Relaxed point defects in PAl4Cu3S6 (R3)

Each is one defect in a periodic cell, named by the atoms that it adds and removes. Nearby atoms may have rearranged, and its site needn't be the most stable one. Unless it was free, the lattice is the bulk crystal's, which may come from another functional.

Cu in place of one Al atom (Al15Cu13P4S24, charge -1, atomic moments summing to 0.9 μB), loosely relaxed in r2SCAN:
56
Lattice="-4.9654 -8.6003 0 4.9654 -8.6003 0 0 -5.7336 12.2471" pbc="T T T"
S -0.675 -13.476 0.013
S 2.084 -11.021 0.011
S -1.406 -9.883 0.012
S 0.722 -3.665 0.011
Al 0.001 -17.194 2.288
Cu -0.71 -13.565 2.317
Cu 2.169 -11.049 2.314
Cu -1.435 -9.819 2.318
Al 1.461 -7.433 2.253
Al -2.216 -6.153 2.259
Al 0.72 -3.618 2.277
S 1.423 -13.099 3.049
P -0.008 -5.746 2.997
S -1.427 -15.619 3.058
S -2.145 -11.883 3.07
S 4.302 -10.611 3.077
S 0.716 -9.402 3.081
S -2.878 -8.163 3.061
Al 1.428 -13.211 5.33
Al -2.209 -11.901 5.345
Cu -1.414 -15.526 5.376
Cu 4.241 -10.694 5.4
Al 0.718 -9.36 5.357
Cu -2.834 -8.156 5.385
Al -0.017 -5.737 5.357
S 0.695 -15.135 6.113
S -2.9 -13.908 6.139
S 3.53 -12.757 6.115
P -0.008 -11.485 6.066
S -3.546 -10.244 6.127
S 2.816 -9.006 6.128
S -0.679 -7.754 6.143
Cu 0.731 -15.119 8.418
Al -0.023 -11.523 8.432
Al -3.517 -10.24 8.41
Al 2.812 -9.045 8.412
Cu -2.795 -13.891 8.474
Cu 3.534 -12.71 8.454
Cu -0.714 -7.798 8.486
P 0.007 -17.171 9.124
S 2.851 -14.745 9.179
S -0.698 -13.495 9.196
S -4.256 -12.25 9.189
S 2.081 -11.056 9.187
S -1.405 -9.878 9.19
S 1.442 -7.39 9.193
Al 0.006 -17.201 11.434
Al 2.776 -14.769 11.395
Al 0.712 -20.81 11.46
Al -3.485 -16.017 11.456
Cu -0.731 -13.541 11.465
Cu 2.162 -11.071 11.498
Cu -1.444 -9.797 11.496
S 1.42 -13.129 12.239
S -2.146 -11.865 12.243
P 0.003 -5.737 12.188

Al in place of one S atom (Al17Cu12P4S23, charge +1), loosely relaxed in r2SCAN:
56
Lattice="-4.9654 -8.6003 0 4.9654 -8.6003 0 0 -5.7336 12.2471" pbc="T T T"
S 1.424 -7.355 0.024
Al 0.024 -17.18 2.235
Al -2.146 -6.137 2.217
Al 0.75 -3.613 2.236
Cu -0.674 -13.557 2.287
Cu 2.203 -11.068 2.26
Cu -1.371 -9.825 2.263
Al 1.475 -7.421 2.304
S -1.377 -15.603 3.037
S 1.461 -13.123 3.019
S -2.105 -11.875 3.003
S 4.33 -10.587 3.011
S 0.756 -9.438 3.035
S -2.824 -8.176 3.016
P 0.014 -5.708 3.018
Cu -3.279 -8.338 5.232
Cu -1.42 -15.505 5.327
Al 1.559 -13.169 5.274
Al -2.148 -11.997 5.251
Cu 4.349 -10.445 5.302
Al 0.69 -9.534 5.324
Al -0.12 -5.538 5.407
P 0.02 -11.645 6.03
S 0.758 -15.137 6.126
S -2.919 -13.911 6.109
S 3.536 -12.459 6.094
S -3.464 -10.34 6.122
S 2.786 -8.957 6.087
Al -0.951 -7.809 6.19
Al 2.746 -9.045 8.338
Al 0.707 -15.104 8.405
Cu -2.786 -13.917 8.399
Cu 3.525 -12.641 8.383
Al 0.045 -11.539 8.358
Al -3.536 -10.334 8.389
Cu -0.788 -7.859 8.825
P -0.014 -17.228 9.088
S -1.416 -9.953 9.109
S 1.408 -7.367 9.13
S 2.816 -14.69 9.16
S -0.672 -13.507 9.192
S -4.255 -12.298 9.182
S 2.076 -11.025 9.194
Al 0.742 -20.797 11.449
Al -3.488 -16.013 11.424
Cu -1.408 -9.783 11.412
Al 0.012 -17.199 11.451
Al 2.76 -14.722 11.464
Cu -0.688 -13.555 11.501
Cu 2.174 -11.054 11.508
P 0.015 -5.721 12.141
S -0.655 -19.205 12.231
S 2.109 -16.758 12.197
S -1.403 -15.61 12.202
S -2.105 -11.854 12.194
S 0.729 -9.389 12.214

Al in place of one S atom (Al17Cu12P4S23, charge +3), loosely relaxed in r2SCAN:
56
Lattice="-4.9654 -8.6003 0 4.9654 -8.6003 0 0 -5.7336 12.2471" pbc="T T T"
S -1.413 -9.862 0.033
S -0.656 -13.502 0.068
Al -2.135 -6.068 2.15
Al -0.044 -17.308 2.168
Cu 2.203 -10.943 2.249
Al 1.376 -7.428 2.214
Al 0.756 -3.62 2.243
Cu -1.407 -9.852 2.329
Cu -0.634 -13.581 2.4
S -1.39 -15.643 3.014
S 1.479 -13.034 2.999
P 0.009 -5.723 3.006
S -2.119 -11.881 3.07
S 4.313 -10.643 3.087
S 0.709 -9.388 3.079
S -2.971 -8.046 3.065
Al 0.541 -15.342 4.632
Cu -1.85 -15.643 5.255
Al 1.541 -12.984 5.276
Al -2.2 -11.886 5.324
Al 0.738 -9.348 5.348
Cu -2.588 -8.457 5.252
Cu 4.24 -10.753 5.383
Al -0.012 -5.718 5.351
P -0.006 -11.462 6.089
S -3.582 -10.254 6.128
S 2.862 -9.061 6.139
S -0.671 -7.739 6.145
S -2.893 -13.883 6.151
S 3.553 -12.755 6.189
Al 0.034 -11.404 8.444
Al -3.467 -10.269 8.416
Al 2.74 -9.005 8.425
Cu -2.871 -13.915 8.456
Cu 3.534 -12.618 8.489
Cu -0.724 -7.809 8.454
Al 0.684 -15.064 8.973
S -0.744 -13.421 9.141
P -0.02 -17.23 9.167
S 2.845 -14.7 9.173
S -4.252 -12.235 9.187
S 2.1 -11.007 9.23
S -1.403 -9.843 9.194
S 1.405 -7.356 9.17
Al 0.737 -20.796 11.449
Al -3.478 -16.044 11.432
Cu -0.662 -13.602 11.431
Al -0.012 -17.222 11.544
Al 2.798 -14.77 11.457
Cu 2.193 -11.046 11.537
Cu -1.41 -9.807 11.499
P 0.03 -5.744 12.124
S 2.103 -16.773 12.231
S 1.446 -13.111 12.221
S -2.095 -11.89 12.173
S 0.733 -9.404 12.245

Al in place of one S atom (Al17Cu12P4S23, charge -1, atomic moments summing to 0.8 μB), loosely relaxed in r2SCAN:
56
Lattice="-4.9654 -8.6003 0 4.9654 -8.6003 0 0 -5.7336 12.2471" pbc="T T T"
S -0.686 -13.503 0.019
S -1.415 -9.891 0.006
S 0.713 -3.654 0.01
Cu 2.232 -10.911 2.24
Al 1.446 -7.394 2.244
Al -2.218 -6.081 2.217
Al 0.016 -17.158 2.263
Cu -0.659 -13.538 2.329
Cu -1.416 -9.818 2.325
Al 0.732 -3.589 2.278
S 1.478 -12.956 2.891
S -1.43 -15.586 3.007
S -2.845 -8.131 2.974
P -0.015 -5.708 2.986
S -2.126 -11.877 3.058
S 4.337 -10.559 3.068
S 0.727 -9.366 3.069
Al 1.459 -13.201 5.174
Cu -2.642 -8.372 5.246
Cu -1.685 -15.612 5.27
Al -2.171 -11.944 5.333
Al 0.716 -9.365 5.349
Cu 4.295 -10.687 5.371
Al -0.049 -5.693 5.35
Al 0.643 -15.369 5.922
P 0.012 -11.492 6.027
S -2.924 -13.92 6.136
S 3.535 -12.696 6.093
S -3.51 -10.294 6.116
S 2.823 -9.061 6.125
S -0.645 -7.739 6.127
Al 0.689 -15.128 8.368
Cu -2.786 -13.925 8.45
Cu 3.527 -12.674 8.408
Al -0.001 -11.507 8.379
Al -3.497 -10.282 8.392
Al 2.776 -9.045 8.401
Cu -0.728 -7.797 8.446
S -1.397 -9.881 9.148
P -0.018 -17.259 9.191
S 2.827 -14.722 9.187
S -0.684 -13.476 9.237
S -4.253 -12.27 9.177
S 2.073 -11.042 9.189
S 1.425 -7.386 9.18
Al 0.72 -20.807 11.44
Al -3.496 -16.017 11.443
Al 2.758 -14.736 11.417
Al -0.007 -17.226 11.498
Cu -0.736 -13.555 11.521
Cu 2.15 -11.051 11.493
Cu -1.433 -9.787 11.454
S 2.096 -16.739 12.209
S 1.401 -13.102 12.233
S -2.139 -11.847 12.202
P -0.003 -5.73 12.163

Al in place of one S atom (Al17Cu12P4S23, charge -3), loosely relaxed in r2SCAN:
56
Lattice="-4.9654 -8.6003 0 4.9654 -8.6003 0 0 -5.7336 12.2471" pbc="T T T"
S -2.169 -6.094 0.008
S 0.709 -3.642 0.013
Cu 2.179 -10.961 2.221
Al 1.389 -7.393 2.214
Al 0 -17.13 2.264
Cu -0.643 -13.547 2.318
Cu -1.46 -9.836 2.309
Al -2.303 -6.071 2.297
Al 0.708 -3.596 2.29
S -1.507 -15.59 2.945
S 1.444 -12.945 3.006
S 4.304 -10.553 3.027
S 0.696 -9.372 3.046
S -2.876 -8.147 2.954
P -0.062 -5.706 2.99
S -2.147 -11.903 3.06
Cu -1.59 -15.61 5.268
Al -2.114 -12.081 5.348
Cu 4.35 -10.617 5.323
Al 0.72 -9.399 5.336
Al -0.085 -5.681 5.366
Al 1.475 -13.342 5.461
Al 0.677 -15.562 5.682
Cu -2.574 -8.444 5.943
P 0.027 -11.507 6.017
S -2.943 -14.01 6.122
S 3.603 -12.619 6.113
S -3.46 -10.459 6.137
S 2.81 -9.092 6.086
S -0.5 -7.737 6.183
Al 0.775 -14.952 8.016
Cu -2.782 -13.911 8.433
Cu 3.559 -12.652 8.42
Al -0.014 -11.494 8.357
Al -3.503 -10.232 8.381
Al 2.815 -9.02 8.351
Cu -0.72 -7.789 8.489
P 0.015 -17.14 9.079
S 2.852 -14.696 9.175
S -0.681 -13.449 9.216
S -4.225 -12.234 9.202
S 2.076 -11.01 9.166
S -1.396 -9.871 9.174
S 1.448 -7.379 9.188
Al 0.715 -20.789 11.45
Al -0.021 -17.202 11.384
Al -3.505 -15.998 11.44
Al 2.743 -14.718 11.383
Cu -0.793 -13.53 11.486
Cu 2.145 -11.045 11.47
Cu -1.452 -9.784 11.476
S -0.69 -19.201 12.242
S 2.066 -16.719 12.184
S -1.423 -15.623 12.235
P 4.941 -14.314 12.159
S 1.359 -13.095 12.195

Al in place of one S atom (Al17Cu12P4S23, charge +2, atomic moments summing to 0.4 μB), loosely relaxed in r2SCAN:
56
Lattice="-4.9654 -8.6003 0 4.9654 -8.6003 0 0 -5.7336 12.2471" pbc="T T T"
S 1.421 -7.35 0.001
Al 0.016 -17.187 2.235
Al -2.175 -6.137 2.206
Al 0.741 -3.609 2.228
Cu -0.687 -13.564 2.284
Cu 2.189 -11.059 2.26
Cu -1.399 -9.828 2.258
Al 1.492 -7.412 2.266
S -1.381 -15.608 3.042
S 1.447 -13.109 3.015
S -2.114 -11.88 2.999
S 4.316 -10.597 3.019
S 0.732 -9.418 3.019
S -2.833 -8.174 3.02
P 0.004 -5.729 2.986
Al -2.146 -11.978 5.239
Cu -3.26 -8.291 5.238
Cu -1.405 -15.532 5.334
Al 1.547 -13.139 5.259
Cu 4.342 -10.561 5.313
Al 0.793 -9.519 5.262
Al -0.013 -5.563 5.327
P 0.02 -11.575 6.031
S 0.759 -15.099 6.136
S -2.88 -13.921 6.121
S 3.572 -12.586 6.114
S -3.466 -10.311 6.108
S 2.829 -8.99 6.093
Al -1.039 -7.861 6.316
Al 0.698 -15.09 8.423
Cu -2.797 -13.921 8.42
Cu 3.531 -12.641 8.408
Al 0.05 -11.525 8.373
Al -3.547 -10.327 8.389
Al 2.748 -9.049 8.363
Cu -0.799 -7.85 8.827
P -0.013 -17.221 9.09
S -1.421 -9.938 9.104
S 1.401 -7.368 9.126
S 2.813 -14.685 9.162
S -0.682 -13.488 9.189
S -4.252 -12.292 9.18
S 2.083 -11.032 9.196
Al -3.487 -16.012 11.429
Cu -1.413 -9.773 11.406
Al 0.736 -20.794 11.452
Al 0.005 -17.193 11.459
Al 2.76 -14.725 11.469
Cu -0.696 -13.546 11.499
Cu 2.178 -11.048 11.509
P 0.012 -5.724 12.142
S -0.659 -19.201 12.233
S 2.104 -16.757 12.204
S -1.406 -15.597 12.205
S -2.108 -11.842 12.187
S 0.725 -9.391 12.21

Al in place of one S atom (Al17Cu12P4S23, charge -2, atomic moments summing to 0.4 μB), loosely relaxed in r2SCAN:
56
Lattice="-4.9654 -8.6003 0 4.9654 -8.6003 0 0 -5.7336 12.2471" pbc="T T T"
S -1.454 -9.866 0.008
S 0.692 -3.642 0.008
Cu 2.187 -10.898 2.209
Al 1.374 -7.373 2.195
Al -2.287 -6.058 2.243
Al -0.034 -17.102 2.276
Cu -0.692 -13.512 2.313
Cu -1.514 -9.733 2.336
Al 0.696 -3.567 2.281
S 1.437 -12.916 2.919
S -1.532 -15.558 2.956
S -2.162 -11.839 3.047
S 4.297 -10.529 3.045
S 0.674 -9.351 3.029
P -0.065 -5.683 2.975
S -2.945 -8.053 3.066
Cu -1.486 -15.611 5.312
Al 1.581 -13.242 5.269
Al -2.125 -12.009 5.325
Cu 4.386 -10.564 5.346
Al 0.738 -9.409 5.31
Al -0.034 -5.674 5.345
Al 0.806 -15.517 5.537
P 0.051 -11.53 5.998
S -2.889 -13.975 6.091
S 3.651 -12.6 6.089
S 2.807 -9.068 6.1
S -0.516 -7.739 6.119
S -3.433 -10.364 6.165
Cu -2.627 -8.279 6.663
Al 0.852 -15.236 8.024
Al 0.006 -11.558 8.345
Cu -2.765 -13.955 8.412
Cu 3.547 -12.68 8.389
Al -3.529 -10.32 8.418
Al 2.767 -9.056 8.363
Cu -0.749 -7.842 8.45
P -0.028 -17.236 9.134
S -0.611 -13.578 9.089
S 2.855 -14.715 9.176
S -4.235 -12.315 9.201
S 2.072 -11.053 9.17
S -1.399 -9.939 9.157
S 1.417 -7.402 9.182
Al 0.696 -20.811 11.45
Al -0.044 -17.185 11.446
Al -3.528 -16 11.441
Al 2.725 -14.715 11.394
Cu -0.789 -13.565 11.376
Cu 2.126 -11.05 11.476
Cu -1.456 -9.801 11.462
S -0.703 -19.207 12.234
S 2.067 -16.73 12.174
P 4.921 -14.322 12.176
S 1.331 -13.098 12.181
S -2.164 -11.862 12.207

Al in place of one Cu atom (Al17Cu11P4S24, charge +2), relaxed in r2SCAN:
56
Lattice="-4.9654 -8.6003 0 4.9654 -8.6003 0 0 -5.7336 12.2471" pbc="T T T"
S -0.68 -13.482 0.025
S 2.073 -11.039 0.016
S 0.714 -3.69 0.013
Al 0.003 -17.198 2.331
Cu -0.718 -13.556 2.331
Cu 2.158 -11.047 2.331
Cu -1.456 -9.81 2.311
Al 1.477 -7.417 2.276
Al -2.206 -6.148 2.269
Al 0.719 -3.611 2.292
S 1.417 -13.099 3.049
P -0.003 -5.742 3.002
S -1.412 -15.605 3.067
S -2.138 -11.872 3.052
S 4.286 -10.616 3.076
S 0.696 -9.392 3.058
S -2.869 -8.155 3.077
Al 1.471 -13.155 5.299
Al -2.204 -11.9 5.305
Al 0.775 -9.407 5.3
Al 0.021 -5.657 5.332
Cu -1.436 -15.535 5.36
Cu 4.255 -10.696 5.373
Cu -2.823 -8.197 5.377
P -0.004 -11.482 6.05
S 0.718 -15.136 6.099
S -2.872 -13.902 6.135
S 3.543 -12.738 6.137
S -3.542 -10.244 6.113
S 2.84 -9 6.108
S -0.664 -7.749 6.154
Al 0.653 -15.087 8.337
Cu -2.806 -13.921 8.43
Cu 3.57 -12.666 8.429
Al 0.052 -11.514 8.379
Al -3.579 -10.282 8.356
Al 2.795 -9.102 8.35
Al -0.72 -7.8 8.435
P -0.022 -17.18 9.147
S 2.831 -14.764 9.191
S -0.675 -13.481 9.212
S -4.225 -12.262 9.206
S 2.095 -11.062 9.214
S -1.406 -9.855 9.171
S 1.401 -7.401 9.193
Al 0.73 -20.788 11.485
Al -0.02 -17.204 11.513
Cu -0.719 -13.545 11.526
Cu 2.173 -11.069 11.53
Cu -1.435 -9.786 11.525
Al -3.518 -16.029 11.557
Al 2.777 -14.769 11.558
S -1.422 -15.596 12.24
P -4.954 -14.312 12.213
S 1.418 -13.113 12.244
S -2.128 -11.855 12.24

Al in place of one Cu atom (Al17Cu11P4S24, charge +1, atomic moments summing to 0.3 μB), loosely relaxed in r2SCAN:
56
Lattice="-4.9654 -8.6003 0 4.9654 -8.6003 0 0 -5.7336 12.2471" pbc="T T T"
S -0.661 -13.47 0.024
S 2.05 -11.025 0.021
S -1.403 -9.851 0.016
S -2.125 -6.139 0
Al -0.009 -17.184 2.318
Cu -0.713 -13.539 2.332
Cu 2.139 -11.027 2.339
Cu -1.425 -9.802 2.327
Al 1.472 -7.438 2.276
Al -2.212 -6.158 2.269
Al 0.723 -3.607 2.268
P -0.003 -5.734 2.977
S -1.418 -15.593 3.069
S 1.425 -13.101 3.056
S -2.145 -11.866 3.056
S 4.287 -10.612 3.058
S 0.706 -9.387 3.121
S -2.88 -8.165 3.076
Al 1.462 -13.151 5.314
Al -2.199 -11.901 5.318
Cu 4.283 -10.699 5.348
Al 0.009 -5.639 5.316
Cu -1.443 -15.534 5.364
Al 0.756 -9.37 5.414
Cu -2.87 -8.187 5.374
P -0.01 -11.484 6.047
S 0.705 -15.124 6.119
S -2.884 -13.894 6.142
S 3.541 -12.727 6.141
S -3.538 -10.248 6.129
S 2.871 -9.002 6.087
S -0.715 -7.697 6.101
Al 2.578 -9.092 8.326
Al -0.505 -8.048 8.349
Al 0.686 -15.101 8.374
Cu -2.723 -13.807 8.438
Cu 3.559 -12.808 8.45
Al 0.078 -11.355 8.376
Al -3.643 -10.268 8.385
P -0.134 -17.187 9.106
S 2.919 -14.931 9.129
S -0.599 -13.417 9.184
S -4.258 -12.272 9.208
S 2.148 -11.118 9.237
S -1.511 -9.884 9.248
S 1.439 -7.272 9.251
Al 0.73 -20.798 11.482
Al -0.031 -17.193 11.462
Al 2.783 -14.791 11.473
Cu -0.707 -13.55 11.487
Cu 2.191 -11.091 11.542
Al -3.498 -15.998 11.561
Cu -1.458 -9.781 11.577
P 4.958 -14.318 12.208
S 1.434 -13.139 12.241
S 0.729 -9.411 12.242

S in place of one P atom (Al32Cu24P7S49, charge +1), relaxed in r2SCAN:
112
Lattice="9.9308 -5.7336 -6.1235 -9.9308 -5.7336 -6.1235 0 11.4671 -6.1235" pbc="T T T"
Al 0.001 -0.001 -16.005
S -0.672 -2.019 -15.323
S 2.085 0.43 -15.323
S -1.413 1.588 -15.323
Al 0.004 -5.735 -13.012
Al 2.766 -3.301 -13.03
Cu -0.717 -2.086 -12.992
Al -4.242 -0.743 -13.029
Cu 2.162 0.416 -12.992
Cu -1.442 1.663 -12.992
Al -4.965 2.864 -13.013
Al 4.966 2.867 -13.012
Al 1.478 4.046 -13.03
S 1.425 -1.647 -12.252
S -2.138 -0.41 -12.252
S 0.715 2.06 -12.251
S -0.671 -7.768 -12.227
S 2.083 -5.31 -12.23
S -1.414 -4.152 -12.245
S 4.3 0.849 -12.244
S -5.642 0.853 -12.231
S -2.885 3.301 -12.245
S 7.063 3.305 -12.227
S -6.391 4.462 -12.227
S 3.56 4.456 -12.232
Al 2.774 -9.012 -9.962
Al -4.229 -6.478 -9.982
Al -4.958 -2.869 -9.954
Al 4.966 -2.863 -9.954
Al 1.471 -1.688 -9.981
Al -2.195 -0.428 -9.981
Al 7.726 -0.423 -9.983
Al -9.192 2.106 -9.962
Al 0.727 2.117 -9.98
Al -0.002 5.728 -9.954
Al -3.494 6.902 -9.984
Al 6.42 6.908 -9.963
Cu -0.701 -7.807 -9.911
Cu 2.174 -5.304 -9.917
Cu -1.44 -4.069 -9.928
Cu -5.678 0.767 -9.917
Cu 4.246 0.782 -9.928
Cu -2.802 3.28 -9.928
Cu 7.108 3.293 -9.911
Cu -6.405 4.509 -9.911
Cu 3.508 4.532 -9.918
S 1.434 -7.371 -9.177
S -2.132 -6.145 -9.185
S -5.626 -4.889 -9.177
S 4.311 -4.883 -9.168
S 0.716 -3.671 -9.182
S -2.88 -2.432 -9.178
S 7.048 -2.427 -9.177
S -6.383 -1.294 -9.169
S 3.549 -1.281 -9.178
P 0.002 -0.001 -9.247
S -3.538 1.218 -9.183
S 6.388 1.226 -9.185
S -7.1 2.445 -9.177
S 2.825 2.456 -9.183
S -0.667 3.711 -9.177
S -4.253 4.922 -9.184
S 5.668 4.931 -9.176
S 2.074 6.175 -9.169
S -1.42 7.314 -9.178
Al -2.191 -6.161 -6.918
Al 7.666 -6.173 -6.936
Cu -5.66 -4.96 -6.874
Cu 4.271 -4.95 -6.855
Al -9.18 -3.551 -6.936
Al 0.735 -3.613 -6.915
Cu -2.798 -2.445 -6.864
Cu 7.123 -2.423 -6.874
Cu -6.419 -1.225 -6.855
Cu 3.515 -1.203 -6.864
Al 0.002 -0.001 -6.893
Al -3.495 1.171 -6.917
Al 6.433 1.183 -6.918
Al 2.763 2.444 -6.916
Cu -0.714 3.641 -6.863
Al -4.239 4.98 -6.917
Cu 2.149 6.171 -6.856
Cu -1.461 7.38 -6.874
Al 1.515 9.726 -6.937
P 0.008 -5.733 -6.183
P -4.965 2.86 -6.184
P 4.963 2.87 -6.184
S -3.533 -4.512 -6.125
S 6.425 -4.497 -6.112
S -7.108 -3.314 -6.112
S 2.836 -3.279 -6.115
S -0.661 -2.02 -6.112
S -4.257 -0.813 -6.114
S 5.674 -0.801 -6.124
S 2.08 0.44 -6.112
S -1.417 1.579 -6.112
S 1.423 4.096 -6.114
S -2.139 5.317 -6.125
S 0.685 7.817 -6.112
Al 2.763 -3.294 -3.851
Al -4.234 -0.745 -3.85
Al 1.473 4.04 -3.851
Cu -0.715 -2.1 -3.806
Cu 2.175 0.425 -3.806
Cu -1.456 1.668 -3.806
P -4.954 -2.868 -3.118
P 4.962 -2.86 -3.119
P -0.004 5.724 -3.118
S 1.415 -1.628 -3.049
S -2.117 -0.411 -3.049
S 0.704 2.041 -3.048
S 0.001 -0.001 -0.056
